Relaxed structures from a DFT study of the aqueous cleavage of the Si-O bond of Si(OH)3-OH by NH2OH (by its O); 3 further explicit waters

They can include metastable forms and fragments. Learned potentials proposed many of the starting structures.

The reactants' complex (13 H, 1 N, 8 O and 1 Si atoms, singlet), relaxed in B3LYP-D4 in a continuum of water:
23
pbc="F F F"
O 1.25 -1.005 -0.551
Si 0.7 -1.674 0.851
O -0.91 -1.89 0.749
O 1.146 -0.775 2.138
O 1.339 -3.175 1.028
O -1.923 -0.401 -1.132
N -1.08 -0.648 -2.212
O 1.572 1.65 -0.578
O -0.306 1.453 2.531
O -1.098 1.844 -0.052
H 1.459 -0.029 -0.556
H -1.384 -1.328 0.05
H -1.409 -1.451 -2.768
H -1.474 1.006 -0.475
H 2.286 -3.25 1.213
H -0.112 -0.853 -1.878
H -1.032 0.166 -2.845
H 1.802 1.984 -1.458
H 0.612 1.86 -0.46
H -0.641 1.665 1.624
H 0.642 0.067 2.314
H -1.68 2.572 -0.314
H 0.241 2.212 2.782

The products' complex (13 H, 1 N, 8 O and 1 Si atoms, singlet), relaxed in B3LYP-D4 in a continuum of water:
23
pbc="F F F"
O 0.57 -0.69 1.481
Si 1.561 0.582 1.302
O 2.899 0.497 2.24
O 2.102 0.779 -0.213
O -1.474 1.04 -1.143
O 0.777 1.934 1.879
N -0.473 2.242 1.233
O -2.679 -1.309 -0.469
O -0.187 -2.333 -0.508
O 0.739 -0.408 -2.181
H 0.37 -1.334 0.752
H 2.796 0.453 3.202
H 1.636 0.352 -0.98
H -1.078 1.427 -0.319
H -1.181 2.138 1.968
H -0.716 0.658 -1.631
H -0.417 3.247 1.043
H -3.284 -1.553 -1.186
H -2.325 -0.414 -0.719
H -1.16 -2.127 -0.514
H -0.101 -3.296 -0.44
H 0.479 -1.262 -1.762
H 1.146 -0.623 -3.034

An intermediate (13 H, 1 N, 8 O and 1 Si atoms, singlet), relaxed in B3LYP-D4 in a continuum of water:
23
pbc="F F F"
O 1.748 0.212 -0.863
Si 0.256 -0.551 -1.025
O -0.188 -1.589 -2.266
O -0.756 -0.475 0.313
O -0.404 0.824 -1.872
O 1.086 -2.055 -0.289
N 1.924 -1.852 0.804
O -0.146 -1.618 2.663
O -2.338 1.728 0.849
O -0.733 3.258 -0.781
H 1.757 1.139 -1.141
H 0.052 -2.517 -2.127
H 1.357 -1.78 1.686
H -0.519 2.389 -1.216
H -1.242 0.651 -2.323
H 2.471 -0.985 0.666
H 2.572 -2.647 0.882
H -0.507 -1.151 1.863
H -0.073 -0.937 3.348
H -3.223 1.709 0.454
H -1.343 0.313 0.396
H 0.087 3.535 -0.344
H -1.838 2.399 0.324

An intermediate (13 H, 1 N, 8 O and 1 Si atoms, singlet), relaxed in B3LYP-D4 in a continuum of water:
23
pbc="F F F"
O -2.21 0.448 -0.11
Si -0.635 0.943 0.138
O -0.558 -0.487 1.373
O -0.285 1.917 1.451
O 0.649 0.247 -0.681
O -0.807 2.282 -1.014
N 0.292 2.512 -1.9
O -1.118 -2.867 0.4
O 1.8 -0.813 2.549
O 0.614 -2.308 -1.615
H -2.638 0.931 -0.831
H -0.825 -1.392 1.021
H -0.208 2.851 1.207
H 0.694 -1.372 -1.301
H 1.49 -2.699 -1.478
H 0.708 3.407 -1.626
H 0.327 -0.598 1.827
H -2.017 -2.939 0.044
H -0.525 -2.802 -0.392
H -0.125 2.666 -2.823
H 2.509 -0.66 1.903
H 1.959 -0.156 3.246
H 0.91 0.893 -1.388

An intermediate (13 H, 1 N, 8 O and 1 Si atoms, singlet), relaxed in B3LYP-D4 in a continuum of water:
23
pbc="F F F"
O 1.2 -0.043 -0.77
Si 0.099 -1.239 -0.405
O -0.339 -2.478 -1.429
O -0.895 -0.99 0.929
O -1.141 -0.213 -1.431
O 1.267 -2.254 0.437
N 2.467 -1.61 0.877
O 1.077 2.679 -1.053
O -1.894 1.415 1.832
O -1.606 2.218 -0.772
H 2.018 -0.26 -0.25
H 0.163 -3.292 -1.275
H 1.528 3.068 -0.288
H -1.347 0.763 -1.171
H -1.989 -0.651 -1.606
H 3.223 -2.266 0.662
H 2.416 -1.56 1.899
H -0.577 -1.459 1.716
H 1.176 1.702 -0.942
H -2.807 1.283 2.129
H -1.581 0.521 1.551
H -0.684 2.57 -0.834
H -1.771 2.094 0.195
